Relaxed structures: amorphous Y60Hf40 oxide

A learned potential made each cell by melting and quenching, and DFT then relaxed it at 0 K.

A cell of the glass, with its volume free (Hf15O63Y22), relaxed in r2SCAN+rVV10:
100
Lattice="11.0365 0 0 0 11.0365 0 0 0 11.0365" pbc="T T T"
Y 3.112 4.994 0.017
Hf 7.518 2.191 0.126
Y 0.318 10.329 0.132
Y 4.01 1.383 0.296
O 2.779 7.194 0.343
O 0.938 5.126 0.41
Y 10.427 6.57 0.878
Y 7.875 9.534 0.935
O 2.907 3.156 1.139
Y 0.183 3.266 1.2
O 1.244 1.036 1.341
O 9.123 2.49 1.497
O 7.28 0.504 1.599
O 6.285 2.91 1.702
O 7.166 5.841 1.743
O 3.86 8.975 1.677
O 9.912 10.256 1.736
O 9.118 7.942 2.05
O 9.802 5.008 2.339
O 4.295 0.486 2.37
Hf 2.536 7.496 2.364
O 1.316 9.39 2.497
O 3.403 5.703 2.717
O 6.452 8.929 2.701
Y 7.894 4.074 2.888
O 0.596 6.975 2.887
Y 9.186 0.776 2.982
Hf 1.785 0.278 3.128
Hf 5.973 1.498 3.113
Y 2.963 3.602 3.333
Hf 4.735 9.688 3.347
Y 7.564 7.264 3.402
Hf 10.468 8.864 3.416
O 0.708 3.763 3.681
O 0.055 0.611 4.023
O 7.732 2.058 4.074
Hf 10.693 5.444 4.135
O 3.799 7.953 4.06
O 4.875 2.715 4.192
O 8.851 9.879 4.179
O 2.354 1.794 4.343
O 6.761 5.354 4.338
O 3.151 10.446 4.516
O 5.851 10.957 4.626
O 9.538 7.242 4.698
Y 4.585 5.852 4.875
O 9.115 4.461 5.043
O 0.548 8.899 5.169
O 3.02 4.404 5.503
Y 0.52 2.268 5.575
O 0.806 6.234 5.651
O 6.687 7.547 5.692
Y 3.982 1.247 5.79
Y 2.632 8.839 5.849
Y 7.496 9.626 5.85
Hf 7.654 5.615 6.215
Y 7.828 2.224 6.261
O 3.428 6.892 6.565
Hf 10.763 7.714 6.637
O 5.653 5.24 6.733
O 9.892 1.57 6.93
O 1.943 1.309 7.005
Hf 2.062 5.282 7.033
O 7.682 0.279 7.134
O 5.624 2.061 7.202
O 0.546 3.895 7.178
O 9.206 6.518 7.32
O 9.468 9.266 7.317
O 3.915 10.403 7.276
O 7.895 3.995 7.49
Y 5.334 7.371 7.69
O 1.382 9.001 7.752
O 6.589 9.134 8.04
O 0.761 6.589 8.226
Hf 9.428 0.115 8.352
Hf 2.276 10.833 8.411
Y 5.966 0.296 8.603
Y 5.824 3.905 8.582
O 6.911 6.278 8.68
Y 1.286 2.667 8.834
O 2.768 4.448 8.805
Y 9.518 4.667 8.887
Y 8.338 8.041 8.895
O 0.306 0.343 9.12
O 3.834 7.737 9.183
O 2.937 1.345 9.502
Hf 1.773 7.823 9.502
O 8.11 1.103 9.568
O 9.091 9.776 10.047
O 5.699 2.107 10.112
O 10.649 3.208 10.053
O 2.423 9.728 10.181
O 7.708 4.009 10.256
O 8.973 6.359 10.302
O 5.171 5.106 10.401
O 5.131 10.508 10.517
O 0.283 8.186 10.722
Hf 6.931 5.899 10.834
Hf 4.481 8.705 10.834
O 6.431 7.976 10.879

A cell of the glass, with its volume free (Hf15O63Y22), relaxed in r2SCAN+rVV10:
100
Lattice="11.0097 0 0 0 11.0097 0 0 0 11.0097" pbc="T T T"
Y 6.14 7.652 0.283
Y 6.174 0.676 0.471
Y 10.361 7.271 0.528
Y 9.689 1.268 0.69
O 10.783 3.338 0.736
O 9.8 9.635 0.717
O 2.161 0.078 0.932
O 4.067 6.868 0.879
Y 8.382 4.327 1.017
Y 4.855 4.616 1.215
O 2.732 3.802 1.532
O 7.884 0.403 1.756
O 5.488 2.639 1.831
Y 3.318 1.678 1.91
O 7.041 8.874 1.873
Y 0.875 9.723 1.911
O 0.943 7.483 2.013
Hf 0.907 4.218 2.355
O 4.924 0.188 2.456
O 10.544 0.473 2.481
O 7.247 5.555 2.496
O 9.059 7.61 2.468
Hf 8.83 9.801 2.691
O 8.445 2.919 2.935
O 9.997 5.002 2.891
Y 3.091 7.121 3.029
O 4.626 5.536 3.145
O 2.534 9.317 3.343
Y 6.693 1.591 3.388
Hf 6.999 7.461 3.36
O 1.127 2.644 3.506
O 5.126 8.28 3.596
O 1.494 5.589 3.793
O 10.637 9.318 3.786
Y 10.661 7.039 3.904
Hf 4.327 10.084 4.03
O 8.421 0.212 4.249
Hf 8.257 4.592 4.165
Y 10.029 1.707 4.255
O 2.896 0.624 4.691
O 7.972 8.595 4.687
O 6.339 3.466 4.798
Hf 5.017 5.113 5.009
O 6.899 6.111 4.991
O 5.652 0.34 5.078
Y 1.183 9.824 5.229
O 3.431 3.898 5.271
Hf 2.067 2.401 5.38
O 3.63 6.653 5.351
O 9.124 3.336 5.483
O 9.435 5.929 5.506
O 0.466 1.056 5.841
O 0.803 7.643 5.841
O 3.584 9.192 5.838
Y 7.503 10.422 6.041
Y 1.81 5.612 6.102
O 0.716 3.692 6.263
Y 5.648 2.149 6.535
Y 7.972 7.244 6.68
O 7.679 1.431 6.809
Hf 9.787 4.473 7.002
O 6.168 8.562 7.027
O 3.298 2.079 7.075
O 5.244 5.708 7.058
Hf 4.291 7.622 7.069
Y 3.375 10.881 7.164
O 1.14 10.062 7.41
O 8.829 9.328 7.517
O 5.446 0.261 7.847
O 7.939 5.31 7.872
O 0.105 5.636 8.024
O 2.66 6.771 8.018
Y 0.814 8.045 8.094
Y 0.48 1.286 8.162
O 5.911 3.161 8.535
O 3.897 9.247 8.495
O 9.864 3.162 8.551
Y 7.983 1.986 8.85
Hf 6.046 5.176 8.881
Hf 5.928 9.575 8.851
O 2.404 0.56 9.07
O 5.105 7.145 9.234
Y 3.525 2.661 9.262
O 1.42 3.029 9.272
O 9.919 0.55 9.509
Hf 9.048 9.65 9.518
O 10.332 8.156 9.562
O 7.452 8.4 9.745
O 7.326 10.965 9.659
Hf 0.12 4.437 9.86
O 4.086 4.766 9.907
Hf 3.099 6.658 10.118
O 2.138 8.54 10.365
Hf 3.146 10.306 10.379
O 9.567 5.482 10.677
O 1.329 5.823 10.659
O 4.162 1.326 10.85
O 5.105 9.72 10.757
O 6.595 5.391 10.85
O 7.893 2.437 10.979

A cell of the glass, with its volume free (Hf14O61Y22), relaxed in r2SCAN+rVV10:
97
Lattice="10.7946 0 0 0 10.7946 0 0 0 10.7946" pbc="T T T"
Hf 9.428 6.495 0.215
O 2.519 6.408 0.253
Y 1.593 8.962 0.437
Y 0.076 1.196 0.56
Hf 7.425 3.963 0.934
Hf 4.213 5.454 0.854
O 7.7 7.876 0.994
O 10.387 8.015 0.962
Y 5.348 9.069 1.029
O 6.039 2.391 1.095
O 2.775 3.763 1.144
Y 3.874 1.881 1.201
O 8.671 2.337 1.303
O 2.137 0.617 1.452
O 7.117 10.475 1.456
Hf 8.933 9.546 1.748
O 6.074 5.207 1.933
O 8.72 5.476 1.869
O 0.251 2.845 1.993
O 0.056 10.209 2.029
O 2.742 8.727 2.518
O 4.806 10.707 2.451
O 3.649 5.471 2.832
Hf 7.289 6.812 2.824
O 5.541 7.937 2.939
Y 6.589 1.28 2.965
Y 1.587 4.193 2.993
O 1.166 6.333 3.075
Hf 1.733 10.534 3.202
Hf 9.561 2.358 3.276
O 8.765 0.378 3.35
O 4.547 2.51 3.461
O 8.7 8.156 3.615
O 7.623 3.232 3.763
Hf 2.897 7.07 3.772
O 0.553 1.241 4.143
Y 5.357 4.409 4.07
Hf 4.881 9.71 4.222
O 10.306 4.034 4.299
Y 10.628 7.189 4.465
O 0.849 9.179 4.504
O 7.186 5.776 4.594
O 3.137 10.786 4.615
O 2.329 3.613 4.992
O 5.823 0.567 5.094
O 4.197 5.972 5.163
O 3.624 8.408 5.171
Y 9.959 10.555 5.212
O 6.204 8.634 5.393
O 9.189 2.014 5.509
Hf 8.629 4.363 5.515
Y 3.859 1.81 5.557
O 1.717 6.542 5.735
Y 0.54 2.645 5.977
O 9.337 6.23 5.972
Y 8.099 8.044 6.205
O 4.812 3.621 6.272
Hf 5.02 7.351 6.425
Hf 2.967 4.887 6.555
O 10.37 8.525 6.576
Y 1.977 9.238 6.571
O 8.38 10.15 6.74
Y 7.424 1.294 6.755
O 0.516 0.458 7.031
O 10.245 4.187 7.05
O 7.586 3.653 7.1
O 3.145 0.291 7.284
O 2.304 2.987 7.485
O 4.466 5.816 7.706
O 6.707 7.221 7.655
O 4.073 8.59 7.65
Y 0.047 6.552 7.777
O 1.974 5.551 8.223
O 5.944 1.41 8.376
Y 5.67 3.742 8.39
Hf 1.88 1.255 8.585
O 8.849 1.268 8.62
O 1.338 8.223 8.621
Y 9.914 9.966 8.583
Y 9.304 3.434 8.825
Y 4.598 10.465 8.796
Y 3.309 7.193 9.153
O 9.055 7.71 9.19
O 0.526 2.55 9.599
Hf 6.997 7.511 9.605
O 6.437 9.506 9.746
O 3.44 1.368 9.821
O 0.944 10.649 9.766
O 7.37 3.222 9.868
O 10.519 5.261 9.867
Y 1.814 4.296 9.986
O 4.306 4.339 10.012
Y 7.396 0.959 10.339
O 7.657 5.639 10.252
O 3.627 9.231 10.406
O 5.222 7.001 10.594
O 9.221 10.481 10.742

A cell of the glass, with its volume free (Hf15O63Y22), relaxed in r2SCAN+rVV10:
100
Lattice="11.0969 0 0 0 11.0969 0 0 0 11.0969" pbc="T T T"
O 1.031 0.49 0.074
O 5.255 5.767 0.19
O 10.673 5.897 0.195
O 7.819 7.336 0.212
O 6.404 1.952 0.318
O 3.06 7.164 0.471
O 3.589 10.996 0.572
O 5.13 8.76 0.712
O 3.92 3.388 0.944
O 7.824 10.151 0.905
Y 5.814 11.022 0.89
Hf 0.252 9.907 1.032
Hf 2.649 1.729 1.091
Hf 8.129 2.591 1.266
Hf 3.58 5.359 1.295
Hf 3.202 9.011 1.321
Hf 0.439 4.466 1.432
Y 9.524 7.203 1.583
Y 6.316 7.106 1.741
O 9.839 3.489 2.133
O 1.273 8.499 2.084
O 1.29 2.71 2.165
O 9.926 9.195 2.639
O 0.645 0.06 2.671
O 2.105 5.084 2.713
O 8.775 1.098 2.751
Hf 8.206 10.182 2.841
O 3.541 1.479 2.906
O 10.709 5.807 2.88
O 4.768 5.877 2.862
O 7.821 6.105 2.999
O 6.281 0.324 3.111
O 6.912 8.679 3.24
O 3.385 9.573 3.217
O 7.187 3.275 3.263
Y 10.776 1.791 3.556
Y 2.833 3.205 4.012
Y 9.075 4.695 4.013
Y 1.128 9.587 4.061
Y 4.327 0.045 4.448
Hf 7.418 1.591 4.414
Y 6.018 4.993 4.415
Y 1.086 6.037 4.509
O 0.817 3.452 4.831
O 8.117 10.64 4.882
O 9.161 2.51 5.113
Y 6.77 8.549 5.328
O 5.762 1.784 5.505
O 0.432 8.03 5.518
O 0.005 0.384 5.604
O 4.341 4.136 5.631
O 3.074 1.726 5.663
O 7.71 5.05 5.775
O 10.444 5.522 5.761
O 2.451 10.174 5.757
O 2.664 6.587 5.94
O 5.547 6.683 6
O 5.227 9.773 6.029
O 8.711 8.285 6.571
Hf 1.662 0.713 6.675
Y 10.538 3.485 6.733
Y 9.233 10.532 6.747
Hf 10.297 7.093 7.021
Hf 4.61 2.428 7.057
Hf 3.996 5.649 7.093
Y 2.269 8.443 7.174
O 7.226 0.141 7.377
Y 7.176 6.275 7.519
O 0.943 2.273 7.885
O 3.96 0.673 7.961
O 3.396 3.878 8.036
Hf 5.563 10.224 7.996
O 0.467 7.928 8.273
O 1.276 10.732 8.341
O 9.315 2.769 8.445
O 0.424 4.918 8.388
O 9.109 6.239 8.437
O 5.99 2.719 8.464
O 6.452 8.367 8.456
O 5.489 5.587 8.601
O 3.058 6.797 8.586
O 3.82 9.37 8.888
O 9.339 10.796 8.922
Y 7.624 1.388 9.223
Hf 1.766 3.723 9.308
Y 10.761 1.27 9.635
Hf 2.724 10.949 9.698
Y 9.583 4.588 9.807
Y 4.795 7.434 9.833
O 6.33 10.728 9.834
O 2.741 1.957 10.064
Y 8.19 9.126 10.111
Y 1.174 7.124 10.21
Y 5.634 3.807 10.382
O 0.168 3.279 10.636
O 1.848 9.287 10.801
O 2.035 4.952 10.946
O 9.083 1.534 11.017
O 7.795 4.096 10.996
O 10.257 8.663 11.02

A cell of the glass, with its volume free (Hf15O63Y22), relaxed in r2SCAN+rVV10:
100
Lattice="11.1106 0 0 0 11.1106 0 0 0 11.1106" pbc="T T T"
Y 7.746 9.675 0.292
O 3.698 8.604 0.499
O 7.742 0.801 0.557
Hf 0.701 2.34 0.552
Y 3.894 3.061 0.591
Y 7.255 4.194 0.661
Y 1.403 6.008 0.757
O 0.57 8.227 0.818
O 1.261 0.288 1.03
Y 9.534 6.934 1.376
O 4.192 1.043 1.536
O 10.267 2.485 1.841
O 9.64 10.342 1.889
O 2.12 3.002 1.97
O 5.166 3.849 2.139
Hf 8.855 1.117 2.248
O 8.061 5.503 2.236
O 4.889 6.433 2.194
O 7.972 8.304 2.174
Hf 0.539 9.771 2.189
O 10.937 5.62 2.4
Hf 3.757 8.145 2.412
O 7.658 2.755 2.472
O 2.466 6.514 2.813
O 2.452 9.631 2.866
Y 2.452 0.991 3.072
Y 5.692 1.858 3.082
Y 6.704 6.816 3.322
O 5.395 8.895 3.278
Y 9.462 4.064 3.426
O 10.636 8.353 3.385
Hf 3.915 4.943 3.456
O 0.461 0.073 3.637
O 7.653 11.003 3.554
Hf 8.872 9.278 3.783
O 4.293 0.469 4.295
Y 0.733 6.421 4.32
O 9.419 1.712 4.446
O 4.431 3.224 4.518
O 5.175 5.8 4.783
O 11.014 4.428 4.895
O 8.037 5.151 4.93
O 7.836 7.956 4.862
O 1.786 1.899 5.016
Hf 5.041 9.89 5.021
O 6.576 2 5.11
O 2.541 5.03 5.159
Hf 11.107 0.756 5.432
O 3.859 8.397 5.495
Hf 7.935 0.703 5.577
O 9.513 10.307 5.63
Y 6.316 4.056 5.656
O 10.298 6.899 5.861
Hf 1.224 3.555 6.087
O 6.651 10.268 6.145
Y 4.043 1.702 6.269
Hf 8.395 6.619 6.333
Y 3.859 6.466 6.551
O 1.777 7.227 6.588
O 0.978 10.788 6.787
O 11.007 2.195 6.891
O 4.146 10.673 6.877
Y 2.49 9.28 7.267
O 6.782 5.547 7.383
O 8.455 0.861 7.481
O 2.537 2.653 7.536
O 5.625 2.818 7.452
O 7.941 8.237 7.649
Hf 0.187 6.67 7.671
O 0.756 4.681 7.835
Hf 9.142 9.992 7.873
O 9.4 5.873 8.07
O 10.683 8.542 8.052
O 4.181 8.019 8.292
Y 5.828 9.541 8.313
O 4.147 5.201 8.431
Y 0.884 0.981 8.634
Hf 5.963 4.252 8.812
Y 2.369 4.121 9.189
O 7.726 10.33 9.264
O 10.401 10.616 9.33
O 7.866 3.443 9.414
Y 9.965 4.062 9.357
O 1.917 10.02 9.425
Y 7.073 1.324 9.53
Y 7.956 6.886 9.51
O 0.996 6.972 9.595
O 5.172 0.011 9.695
O 10.697 2.087 9.988
Hf 0.221 8.899 9.971
O 2.386 2.013 10.295
O 6.281 5.625 10.341
Y 4.521 6.981 10.258
O 6.353 8.299 10.252
O 5.603 2.959 10.388
O 9.322 8.298 10.626
O 0.69 4.252 10.797
O 9.058 5.437 10.879
Y 3.432 10.836 10.941
O 3.25 5.197 11.044

A cell of the glass, with its volume free (Hf14O61Y22), relaxed in r2SCAN+rVV10:
97
Lattice="10.919 0 0 0 10.919 0 0 0 10.919" pbc="T T T"
O 9.84 4.843 0.042
O 6.665 4.776 0.232
O 5.99 7.356 0.182
O 10.74 0.81 0.259
O 8.486 8.118 0.337
O 8.095 2.349 0.433
Hf 10.02 2.904 0.418
Hf 6.121 2.946 0.613
Y 2.358 4.536 0.603
O 6.16 0.664 0.703
O 4.001 2.822 0.661
O 0.431 9.03 0.73
Y 3.873 7.918 0.797
Y 9.421 10.074 0.91
O 1.395 6.52 1.334
Hf 1.745 10.654 1.307
O 3.783 0.391 1.607
O 1.642 1.67 2.003
Y 7.2 7.883 2.101
O 2.576 9.018 2.26
O 7.726 10.193 2.397
O 9.997 2.816 2.494
Hf 5.649 0.043 2.622
Hf 3.467 2.247 2.716
O 5.79 2.596 2.693
O 5.269 8.981 2.656
O 3.422 4.323 2.789
O 0.117 10.556 2.778
Y 0.648 7.996 2.917
O 6.985 6.062 3.126
O 9.292 7.964 3.165
Y 7.944 2.201 3.456
Hf 0.323 1.504 3.6
Y 9.075 5.687 3.761
Y 5.466 4.824 4.047
O 4.014 0.772 4.06
O 1.864 2.739 4.256
O 0.347 6.135 4.307
Y 3.761 8.654 4.353
O 6.711 0.489 4.45
O 3.978 6.512 4.529
Y 8.766 9.82 4.455
O 9.421 1.098 4.558
O 7.938 3.942 4.576
Y 2.274 4.936 4.706
O 1.626 8.809 4.744
O 0.841 0.627 5.427
O 4.019 3.697 5.693
O 8.663 6.378 5.747
O 7.264 9.014 5.673
Y 2.912 1.662 6.003
O 6.206 5.065 6.144
O 4.812 9.231 6.248
O 10.053 3.626 6.336
O 10.129 8.962 6.261
Hf 1.164 9.76 6.447
Hf 6.195 10.753 6.392
Y 10.816 6.774 6.476
Y 10.014 1.546 6.678
Hf 8.293 4.577 6.722
Y 6.479 7.279 6.735
O 5.024 1.524 6.778
O 1.542 5.285 6.816
O 8.228 0.138 7.128
Hf 5.408 3.469 7.247
O 7.413 2.841 7.321
O 1.925 8.072 7.304
O 2.679 10.768 7.278
O 1.349 2.221 7.718
O 9.677 5.53 8.005
Hf 9.227 9.411 8.114
O 10.893 10.7 8.072
Y 2.89 6.239 8.239
Y 0.342 4.083 8.39
O 7.103 5.47 8.447
O 4.928 7.31 8.409
O 7.686 8.139 8.4
Y 3.758 9.265 8.356
O 4.343 4.573 8.526
O 5.851 10.623 8.494
O 9.812 2.27 9.049
Y 7.675 1.458 9.092
O 10.326 7.909 9.054
Hf 0.801 1.153 9.371
O 5.782 2.485 9.553
O 1.36 5.607 9.628
Hf 5.546 5.753 9.803
Y 8.672 6.326 9.81
O 8.54 10.423 9.784
O 2.51 8.048 9.884
Y 6.647 9.201 10.047
O 2.26 0.124 10.247
Y 4.363 0.837 10.347
O 1.028 3.019 10.405
Hf 0.808 7.399 10.476
O 4.532 9.548 10.467
O 3.822 5.864 10.81
